Relaxed structures from a DFT study of gaseous BiF2; name: bismuth difluoride

They can include metastable forms and fragments. An ion may have rearranged or come apart. Learned potentials proposed many of the starting structures.

The neutral form of BiF2 (1 Bi and 2 F atoms, doublet), relaxed in ωB97X-D3(BJ):
3
pbc="F F F"
Bi 0.529 0.61 0.395
F -1.452 0.545 0.079
F 0.924 -1.155 -0.474

The cation of BiF2 (1 Bi and 2 F atoms, charge +1, singlet), relaxed in ωB97X-D3(BJ):
3
pbc="F F F"
Bi 0.55 0.552 0.387
F -1.364 0.596 0.111
F 0.814 -1.148 -0.498

The anion of BiF2 (1 Bi and 2 F atoms, charge -1, triplet), relaxed in ωB97X-D3(BJ):
3
pbc="F F F"
Bi 0 0 0
F -1.81 1.245 0.381
F 1.811 -1.245 -0.381
